Relaxed structures from a DFT study of the 180° domain wall on (11-20) in wurtzite Al0.583Y0.417N

They can include metastable forms and reference structures, such as a clean host or a free molecule. Learned potentials proposed many of the starting structures, and made any amorphous part.

The alloy with the wall at one place (Al70N120Y50), relaxed in r2SCAN+rVV10:
240
Lattice="10.3323 0 0 0 11.8478 0 -0.0549 2.4319 25.5498" pbc="T T T"
N 0.255 4.804 0.396
N 0.474 10.75 0.501
N 3.108 2.776 0.755
Y 5.291 3.061 0.817
Al 10.251 8.975 0.764
Al 2.385 10.902 0.773
Al 9.966 3.118 0.862
Y 2.562 4.917 0.896
Al 7.455 5.057 0.897
N 5.382 5.299 0.874
N 2.993 9.062 0.856
Y 7.694 10.991 0.86
Al 4.892 8.973 0.963
N 8.371 8.968 1.042
N 7.846 3.202 1.076
N 5.435 10.784 1.227
Y 0.087 0.397 2.19
Y 10.296 5.983 2.343
N 0.52 8.118 2.302
Al 2.46 2.18 2.429
N 0.599 2.581 2.369
N 5.338 7.882 2.412
N 2.795 12.04 2.409
N 8.244 0.568 2.458
N 8.113 5.735 2.505
Al 4.865 6.057 2.505
Al 2.385 8.109 2.491
Al 4.78 12.006 2.569
N 5.518 1.925 2.724
Al 7.448 2.211 2.701
Y 7.546 7.864 2.692
N 2.925 6.197 2.8
N 5.563 4.83 3.816
Al 4.898 3.042 4.139
Al 7.461 4.924 4.074
N 0.455 11.191 4.077
Al 2.35 11.178 4.108
N 2.92 3.162 4.153
Y 4.867 9.128 4.213
N 2.6 9.183 4.184
Y 7.473 11.203 4.162
N 5.25 11.287 4.211
N 7.939 3.091 4.347
Al 2.374 5.099 4.322
Y 10.32 9.06 4.282
Y 10.219 3.247 4.366
N 0.505 5.369 4.39
N 8.032 9.076 4.493
N 8.005 6.09 5.625
N 2.92 12.224 5.646
N 5.41 2.25 5.84
Y 5.104 5.842 5.753
Al 4.846 12.233 5.759
Al 2.451 2.21 5.907
Al 9.971 6.062 5.895
N 5.643 7.948 5.904
Y 10.132 12.087 5.93
Al 7.373 2.162 5.96
N 2.886 5.722 6.03
Al 7.575 8.015 5.962
N 7.897 12.191 6.034
Y 2.292 7.842 6.135
N 0.617 2.232 6.19
N 0.058 7.846 6.337
N 5.401 11.21 7.277
N 0.166 4.903 7.351
N 8.261 2.828 7.534
Al 4.86 3.114 7.484
Al 2.165 4.873 7.539
N 0.308 10.7 7.541
Y 2.537 10.966 7.515
Al 7.391 11.173 7.505
N 2.951 3.114 7.628
N 5.539 4.834 7.601
Al 10.145 3.073 7.654
Y 7.704 4.986 7.66
Y 5.277 9.046 7.738
Al 9.868 8.994 7.791
N 7.868 9.07 7.768
N 3.027 8.807 7.989
N 5.574 2.243 8.925
Al 7.463 2.179 9.104
N 7.78 12.101 9.13
Y 4.739 6.179 9.183
Y 10.245 12.082 9.24
Al 2.351 2.244 9.266
N 0.469 2.431 9.336
N 2.399 5.985 9.31
Y -0.002 6.081 9.265
Y 5.166 12.068 9.296
N 2.767 12.236 9.338
Al 2.132 8.006 9.425
N 0.214 8.281 9.406
N 7.992 6.186 9.517
Al 7.446 7.94 9.579
N 5.559 8.136 9.684
N 7.552 3.298 10.683
Y 5.253 3.167 10.893
Al 8.224 5.044 11.006
N 10.267 10.824 11.032
Y 7.894 10.855 11.019
Al 0.563 3.188 11.095
N 2.544 3.175 11.105
N 10.125 4.852 11.065
N 4.697 5.232 11.089
Y 2.883 10.838 11.139
Al 2.846 5.111 11.165
N 2.242 8.665 11.164
Al 0.335 8.987 11.168
N 7.529 8.705 11.281
Al 5.614 9 11.322
N 5.292 10.873 11.302
N 4.9 1.857 12.705
Y 8.119 2.426 12.687
Al 2.95 2.122 12.755
N 0.031 2.393 12.775
N 7.884 5.872 12.77
Y 0.243 6.019 12.841
Y 5.548 6.215 12.823
Al 8.211 7.914 12.783
Al 2.902 7.977 12.764
N 10.047 8.214 12.821
Y 0.261 12.026 12.839
Al 5.636 11.976 12.82
N 2.455 12.173 12.816
N 7.574 12.157 12.76
N 2.547 6.019 12.88
N 4.762 8.333 12.851
N 7.406 8.772 14.227
N 2.244 8.991 14.226
Al 0.369 9.024 14.445
Al 5.567 8.99 14.414
Al 0.45 3.112 14.532
N 2.501 3.07 14.463
Al 8.156 4.926 14.504
Al 3.01 4.987 14.49
Y 7.872 10.93 14.543
Y 5.352 2.97 14.604
N 10.034 4.813 14.582
N 4.864 5.097 14.593
N 10.136 10.797 14.6
N 5.374 11.019 14.632
Y 3.029 11.08 14.603
N 7.559 3.119 14.767
N 7.437 5.929 15.895
N 5.21 7.906 15.976
Al 5.515 5.974 16.08
Y 2.89 7.906 16.059
Al 2.899 2.155 16.213
N 10.02 2.381 16.219
N 2.57 5.769 16.165
Y 8.026 8.005 16.186
N -0.02 8.105 16.163
Al 8.118 2.126 16.313
Y 0.376 5.883 16.333
Y 0.116 12.02 16.378
Al 5.651 12.002 16.427
N 2.31 12.231 16.395
N 4.837 1.908 16.466
N 7.68 12.025 16.532
N 2.215 3.273 17.568
Al 3.05 4.942 17.798
N 5.039 4.898 17.792
Y 7.849 4.896 17.783
Al 5.525 2.928 17.915
Al 0.326 3.172 17.855
N 4.956 11.047 17.875
N 7.421 2.74 17.981
N 2.251 8.692 18.023
Al 0.355 8.796 17.98
Y 5.497 8.908 17.957
N 10.235 10.643 18.136
Y 2.728 10.857 18.118
Al 8.259 10.92 18.086
N 10.033 4.913 18.184
N 7.71 9.117 18.31
Y 2.742 2.092 19.379
Al 5.37 5.909 19.437
N 7.23 6.246 19.391
N 4.624 7.591 19.415
Al 8.235 1.99 19.536
N 4.915 2.244 19.502
N 10.236 2.216 19.483
N 2.365 5.801 19.544
Al 2.794 7.695 19.521
Al 0.446 5.812 19.637
N 10.152 7.697 19.591
Al 8.232 7.813 19.636
N 7.936 11.985 19.576
Y 5.496 11.986 19.813
Y 0.209 11.845 19.989
N 2.539 11.802 20.165
Y 8.03 4.956 21.082
N 2.308 8.692 21.072
N 7.685 2.693 21.225
Al 0.374 3.068 21.17
N 2.321 3.169 21.21
N 10.228 4.882 21.204
N 4.939 5.239 21.233
Y 7.976 10.47 21.223
Al 2.941 4.931 21.251
Y 5.513 8.23 21.335
Al 0.361 8.598 21.267
N 7.748 8.286 21.418
Al 3.023 10.444 21.409
Y 5.428 2.98 21.466
N 4.976 10.396 21.458
N 10.146 10.373 21.586
N 4.728 13.111 22.705
Y 2.515 13.305 22.67
Al 8.177 13.49 22.782
N 10.265 13.708 22.794
N 7.37 11.724 22.857
Al 5.539 5.753 23.02
N 7.533 5.813 23.038
Y 2.786 7.655 23.021
N 10.248 7.759 22.982
Al 5.479 11.435 22.96
N 2.478 5.439 23.091
Al 8.224 7.583 23.089
Al 0.519 10.973 23.142
N 2.357 11.074 23.1
Y 0.287 5.548 23.292
N 4.962 7.488 23.363
N 5.095 4.437 24.296
N 7.372 14.119 24.355
Al 0.445 2.521 24.589
Al 3.1 4.44 24.577
Al 0.402 8.565 24.649
Y 5.079 14.069 24.644
N 2.537 2.579 24.715
Y 7.794 4.381 24.68
N 7.492 8.317 24.729
N 10.184 10.37 24.724
Al 3.037 10.469 24.746
N 5.083 10.509 24.709
Y 7.907 10.502 24.652
Al 5.556 8.547 24.754
N 2.312 8.774 24.836
N 10.037 4.191 25.074

The alloy with the wall at one place (Al70N120Y50), relaxed in r2SCAN+rVV10:
240
Lattice="10.3323 0 0 0 11.8478 0 -0.0549 2.4319 25.5498" pbc="T T T"
N 0.248 4.799 0.405
N 0.467 10.75 0.508
N 3.102 2.773 0.762
Y 5.283 3.056 0.826
Al 10.241 8.976 0.778
Al 2.379 10.901 0.78
Al 9.962 3.111 0.867
Y 2.559 4.915 0.904
Al 7.447 5.053 0.905
N 5.372 5.294 0.884
N 2.988 9.061 0.868
Y 7.684 10.995 0.873
Al 4.887 8.974 0.976
N 7.837 3.196 1.084
N 8.362 8.972 1.057
N 5.426 10.787 1.234
Y 0.086 0.386 2.206
Y 10.293 5.986 2.348
N 0.517 8.121 2.315
Al 2.461 2.175 2.437
N 0.6 2.568 2.368
N 5.341 7.884 2.424
N 2.794 12.035 2.421
N 8.242 0.564 2.478
N 8.109 5.731 2.511
Al 4.864 6.057 2.517
Al 2.385 8.108 2.502
Al 4.781 12.004 2.584
N 5.511 1.927 2.739
Al 7.44 2.205 2.711
Y 7.551 7.862 2.709
N 2.925 6.197 2.805
N 5.563 4.835 3.836
Al 7.461 4.921 4.082
N 0.455 11.185 4.099
Al 2.35 11.176 4.121
Al 4.898 3.046 4.157
N 2.926 3.159 4.157
Y 4.874 9.13 4.228
N 2.607 9.181 4.196
Y 7.49 11.19 4.183
N 5.265 11.288 4.226
Al 2.377 5.092 4.326
Y 0.007 9.049 4.305
N 7.929 3.084 4.354
Y 10.214 3.242 4.354
N 0.509 5.359 4.386
N 8.058 9.066 4.509
N 8.03 6.085 5.629
N 2.925 12.219 5.658
Y 5.099 5.858 5.77
Al 4.849 12.229 5.773
Al 2.464 2.214 5.921
N 5.405 2.253 5.875
Al 10.002 6.046 5.903
N 5.671 7.958 5.918
Y 10.135 12.092 5.948
Al 7.367 2.147 5.963
N 2.887 5.715 6.029
Al 7.605 8.008 5.98
N 7.897 12.176 6.061
N 0.631 2.236 6.162
Y 2.332 7.838 6.152
N 0.104 7.824 6.359
N 5.405 11.208 7.301
N 0.18 4.891 7.364
N 8.265 2.799 7.513
Al 4.874 3.131 7.536
Y 2.525 10.966 7.522
Al 7.379 11.173 7.533
Al 10.144 3.055 7.618
Al 2.207 4.879 7.569
N 5.523 4.874 7.63
Y 7.707 4.957 7.628
N 0.303 10.702 7.556
N 2.953 3.103 7.663
Y 5.316 9.041 7.766
N 7.94 9.034 7.774
Al 9.949 8.978 7.801
N 3.088 8.811 7.997
N 5.672 2.308 8.994
Al 7.533 2.168 9.13
Y 10.269 6.106 9.243
N 7.727 12.042 9.202
Al 2.251 2.254 9.306
N 0.375 2.368 9.303
N 2.491 5.945 9.293
Y 4.859 6.153 9.309
Y 10.101 12.004 9.281
Y 5.084 12.121 9.288
N 2.768 12.274 9.306
N 0.389 8.271 9.439
N 7.974 6.178 9.477
Al 2.265 7.957 9.456
Al 7.574 7.99 9.561
N 5.746 8.21 9.753
N 8.13 3.276 10.646
Y 4.936 3.047 10.935
Al 10.081 3.208 10.883
N 2.694 3.158 11.044
N 0.33 4.927 11.013
N 5.596 5.07 11.021
Al 7.474 5.117 10.967
N 0.3 10.767 10.973
Y 2.578 10.84 11.046
Al 2.174 4.997 11.063
N 3.02 8.523 11.094
Al 10.122 8.971 11.111
Y 7.44 10.761 11.089
N 8.272 8.684 11.163
Al 4.86 8.938 11.203
N 5.053 10.854 11.286
N 5.604 1.791 12.611
N 8.256 11.981 12.647
Y 7.849 2.239 12.682
Al 2.175 2.293 12.689
N 0.197 2.39 12.701
Al 2.237 7.904 12.693
Al 7.472 7.91 12.696
N 0.365 8.207 12.74
N 5.58 8.272 12.747
N 7.744 5.93 12.767
N 2.553 5.95 12.81
Y 10.12 6.056 12.756
Y 5.001 6.157 12.805
Y 0.116 11.951 12.788
Al 4.856 11.979 12.795
N 2.789 12.297 12.832
N 2.432 8.983 14.242
N 7.59 8.897 14.3
Al 5.647 9.034 14.429
Y 5.241 2.895 14.537
Al 0.3 3.139 14.544
N 2.347 3.087 14.487
N 9.884 4.815 14.527
Al 7.99 4.905 14.489
Al 2.885 4.952 14.52
Al 0.47 9.029 14.47
Y 7.865 11.021 14.527
N 5.266 11.041 14.593
N 4.76 5.024 14.652
N -0.007 10.812 14.656
Y 2.856 11.1 14.713
N 7.457 3.084 14.777
N 7.393 5.93 15.906
N 5.229 7.902 15.936
Al 5.494 5.956 16.07
Y 2.91 7.888 16.084
N 0.021 8.095 16.15
Al 2.821 2.189 16.24
N 9.942 2.425 16.233
N 2.487 5.77 16.169
Y 8.057 8.009 16.197
Al 8.042 2.146 16.33
Y 0.306 5.863 16.281
Al 5.587 12.013 16.424
Y 0.058 12.061 16.438
N 4.77 1.917 16.456
N 7.638 12.041 16.547
N 2.238 12.287 16.521
N 2.162 3.306 17.588
N 4.989 4.915 17.802
Y 7.807 4.907 17.795
Al 2.997 4.966 17.812
Al 5.466 2.946 17.907
Al 0.277 3.202 17.87
Y 5.485 8.906 17.938
N 4.924 11.045 17.875
N 7.361 2.754 17.998
N 2.236 8.704 18.033
Al 0.349 8.798 17.986
Al 8.219 10.919 18.102
N 9.995 4.948 18.18
N 10.194 10.637 18.16
Y 2.698 10.859 18.171
N 7.684 9.117 18.316
Y 2.701 2.089 19.37
Al 5.337 5.92 19.441
N 7.198 6.257 19.405
N 4.601 7.608 19.408
Al 8.19 1.997 19.545
N 4.87 2.245 19.495
N 10.19 2.227 19.484
Al 2.772 7.708 19.531
Al 0.417 5.831 19.637
N 2.335 5.82 19.554
N 10.129 7.711 19.598
Al 8.208 7.821 19.645
N 7.898 11.99 19.587
Y 5.469 11.993 19.818
Y 0.172 11.855 20.008
N 2.504 11.813 20.203
Y 8.003 4.958 21.087
N 2.288 8.702 21.084
N 7.645 2.696 21.235
Al 0.349 3.077 21.174
N 2.296 3.174 21.204
N 10.203 4.891 21.202
N 4.91 5.252 21.236
Y 7.95 10.477 21.24
Al 2.911 4.938 21.254
Y 5.493 8.233 21.335
Al 0.339 8.606 21.277
N 7.728 8.294 21.428
Al 3.004 10.451 21.432
Y 5.385 2.989 21.457
N 4.959 10.402 21.468
N 10.123 10.38 21.603
N 4.712 13.115 22.705
Y 2.496 13.307 22.667
Al 8.151 13.496 22.792
N 10.242 13.722 22.796
N 7.352 11.728 22.875
Al 5.519 5.757 23.025
N 7.514 5.819 23.041
Y 2.77 7.656 23.029
N 10.23 7.763 22.99
Al 5.462 11.439 22.97
N 2.458 5.44 23.097
Al 8.205 7.587 23.096
N 2.341 11.079 23.121
Al 0.504 10.967 23.16
Y 0.268 5.55 23.293
N 4.947 7.494 23.368
N 5.08 4.439 24.298
N 7.359 14.123 24.37
Al 0.433 2.522 24.595
Al 3.086 4.44 24.583
Y 5.067 14.07 24.647
N 2.525 2.579 24.719
Y 7.781 4.384 24.682
N 7.479 8.318 24.739
Al 0.389 8.562 24.66
N 10.17 10.366 24.741
N 5.071 10.509 24.719
Y 7.892 10.505 24.668
Al 5.544 8.546 24.764
N 2.3 8.773 24.845
Al 3.026 10.468 24.762
N 10.024 4.193 25.074

The alloy with the wall at one place (Al70N120Y50), relaxed in r2SCAN+rVV10:
240
Lattice="10.3323 0 0 0 11.8478 0 -0.0549 2.4319 25.5498" pbc="T T T"
N 0.242 4.808 0.404
N 0.461 10.756 0.513
N 3.091 2.783 0.766
Y 5.273 3.063 0.835
Al 10.234 8.982 0.772
Al 2.373 10.909 0.782
Al 9.954 3.121 0.872
Y 2.555 4.927 0.905
Al 7.437 5.063 0.912
N 5.361 5.303 0.891
N 2.98 9.068 0.864
Y 7.676 11.002 0.876
Al 4.879 8.982 0.975
N 8.353 8.979 1.048
N 7.827 3.206 1.092
N 5.418 10.798 1.239
Y 0.075 0.396 2.206
N 0.509 8.124 2.31
Al 2.451 2.185 2.443
N 0.589 2.578 2.374
Y 10.285 5.988 2.354
N 5.333 7.894 2.425
N 2.787 12.045 2.425
N 8.23 0.573 2.484
N 8.099 5.742 2.517
Al 4.854 6.067 2.527
Al 2.378 8.115 2.5
Al 4.774 12.016 2.593
Al 7.429 2.217 2.72
Y 7.545 7.874 2.706
N 5.5 1.942 2.752
N 2.914 6.205 2.811
N 5.549 4.853 3.854
Al 7.45 4.938 4.092
N 0.447 11.193 4.097
Al 2.342 11.185 4.122
Al 4.883 3.062 4.171
N 2.911 3.165 4.167
Y 4.872 9.141 4.231
N 2.604 9.19 4.193
Y 7.483 11.203 4.194
N 5.257 11.303 4.24
Al 2.367 5.096 4.334
Y 0.004 9.055 4.303
N 7.916 3.1 4.36
Y 10.202 3.246 4.362
N 0.498 5.36 4.394
N 8.054 9.077 4.509
N 8.022 6.095 5.636
N 2.91 12.227 5.667
Y 5.088 5.87 5.798
Al 4.833 12.25 5.785
Al 2.443 2.221 5.94
N 5.389 2.278 5.896
Al 9.998 6.051 5.915
N 5.67 7.973 5.924
Al 7.352 2.172 5.968
N 2.875 5.713 6.037
Al 7.607 8.014 5.983
Y 10.133 12.092 5.95
Y 2.339 7.84 6.149
N 7.891 12.204 6.068
N 0.606 2.243 6.18
N 0.114 7.83 6.349
N 5.391 11.237 7.325
N 0.162 4.903 7.383
N 8.23 2.823 7.526
Y 2.527 10.951 7.521
Al 7.347 11.244 7.545
Al 10.114 3.07 7.633
Al 4.847 3.157 7.564
Al 2.2 4.882 7.588
Y 7.684 4.979 7.639
N 0.307 10.698 7.553
N 2.927 3.1 7.678
N 5.489 4.908 7.683
N 7.964 9.004 7.783
Al 9.965 8.973 7.799
Y 5.346 9.061 7.78
N 3.121 8.791 7.999
N 5.631 2.342 9.036
Al 7.496 2.197 9.141
N 7.706 12.071 9.223
Al 2.207 2.252 9.327
N 0.329 2.387 9.323
N 2.482 5.914 9.302
Y 10.26 6.099 9.277
Y 10.096 12.017 9.269
Y 5.038 12.153 9.325
N 2.716 12.26 9.307
Y 4.861 6.22 9.37
Al 2.299 7.912 9.444
N 0.442 8.264 9.436
N 7.956 6.159 9.495
Al 7.617 7.975 9.558
N 5.816 8.285 9.79
N 8.078 3.288 10.659
Al 10.032 3.213 10.924
Y 4.871 3.121 10.958
Al 7.448 5.136 11.007
Y 7.42 10.664 11.029
N 0.261 10.771 10.958
Y 2.539 10.78 11.023
N 2.628 3.129 11.056
N 0.289 4.938 11.067
Al 2.142 4.979 11.081
N 5.556 5.153 11.116
N 3.124 8.424 11.065
Al 10.18 8.954 11.106
N 8.361 8.629 11.151
Al 4.918 8.967 11.245
N 5.008 10.87 11.287
N 5.512 1.784 12.597
Y 7.726 2.115 12.581
N 0.063 2.346 12.735
Al 2.122 2.262 12.737
Al 2.326 7.879 12.678
Al 7.599 7.92 12.735
N 8.137 11.839 12.688
N 2.57 5.91 12.784
N 7.794 5.945 12.767
Y 10.109 6.081 12.819
N 0.522 8.24 12.756
N 5.801 8.434 12.826
Y 0.007 11.906 12.79
Al 4.72 11.988 12.783
N 2.693 12.244 12.778
Y 4.913 6.276 12.88
N 3.116 8.873 14.059
N 8.337 8.778 14.223
N 2.765 3.01 14.377
Al 2.224 4.82 14.405
Al 7.368 5.012 14.399
Al 10.203 8.971 14.402
Al 4.944 9.053 14.359
Y 7.489 10.829 14.437
Y 5.081 2.937 14.47
Al 9.861 3.136 14.524
N 0.315 4.774 14.471
N 7.826 3.133 14.623
N 5.481 5.062 14.574
N 0.329 10.748 14.625
Y 2.628 11.041 14.647
N 5.138 11.059 14.603
N 5.237 7.907 15.922
N 7.615 5.948 15.987
Y 2.753 7.859 16.032
N 2.556 5.732 16.084
Al 5.548 6.014 16.135
Al 2.817 2.192 16.166
Y 8.059 8.026 16.244
N 0.079 8.059 16.176
Al 7.994 2.078 16.332
N 9.86 2.394 16.285
N 4.808 1.942 16.422
Y 0.265 5.817 16.352
Y -0.001 12.018 16.366
Al 5.488 12.016 16.383
N 7.619 11.965 16.428
N 2.199 12.313 16.491
N 2.15 3.305 17.537
N 5.012 4.926 17.785
Al 3.014 4.956 17.754
Al 5.455 2.936 17.889
Al 0.269 3.161 17.871
Y 7.811 4.868 17.853
Y 5.419 8.916 17.929
N 4.904 11.067 17.866
N 7.33 2.708 17.968
N 2.264 8.711 18.034
Al 0.373 8.785 17.991
N 10.162 10.612 18.107
Y 2.688 10.885 18.12
Al 8.187 10.896 18.074
N 9.98 4.887 18.242
N 7.625 9.118 18.354
Y 2.679 2.096 19.345
N 7.195 6.242 19.44
N 4.604 7.6 19.42
Al 8.188 1.983 19.533
N 10.191 2.204 19.497
N 4.846 2.256 19.478
N 2.335 5.812 19.534
Al 5.334 5.917 19.457
Al 2.776 7.702 19.531
N 7.885 11.986 19.543
N 10.121 7.702 19.592
Al 0.419 5.812 19.657
Al 8.192 7.816 19.657
Y 5.449 12 19.804
Y 0.169 11.83 19.962
N 2.499 11.809 20.169
Y 8.01 4.953 21.115
N 2.277 8.695 21.08
N 7.637 2.69 21.217
Al 0.344 3.065 21.182
N 2.29 3.169 21.197
N 10.209 4.884 21.229
N 4.897 5.245 21.243
Y 7.941 10.48 21.212
Al 2.902 4.933 21.252
Y 5.496 8.24 21.337
Al 0.33 8.604 21.277
Y 5.373 2.988 21.443
N 7.73 8.301 21.44
Al 2.992 10.45 21.411
N 4.947 10.406 21.454
N 10.117 10.386 21.582
N 4.705 13.12 22.699
Y 2.491 13.311 22.665
Al 8.144 13.495 22.785
N 10.235 13.715 22.803
N 7.344 11.729 22.852
Al 5.509 5.758 23.032
Y 2.767 7.661 23.028
N 10.225 7.769 22.992
Al 5.454 11.442 22.957
N 2.457 5.442 23.099
N 7.505 5.824 23.057
Al 8.2 7.593 23.107
Al 0.492 10.985 23.142
N 2.332 11.082 23.104
Y 0.27 5.558 23.313
N 4.943 7.499 23.37
N 5.075 4.441 24.309
N 7.356 14.122 24.366
Al 0.424 2.525 24.599
Al 3.082 4.444 24.588
Y 5.062 14.071 24.644
N 2.519 2.583 24.719
Y 7.771 4.387 24.694
N 7.472 8.328 24.747
Al 0.385 8.575 24.659
N 10.163 10.38 24.727
N 5.065 10.519 24.713
Y 7.884 10.515 24.655
Al 5.536 8.553 24.767
N 2.295 8.783 24.843
Al 3.018 10.479 24.752
N 10.015 4.195 25.084
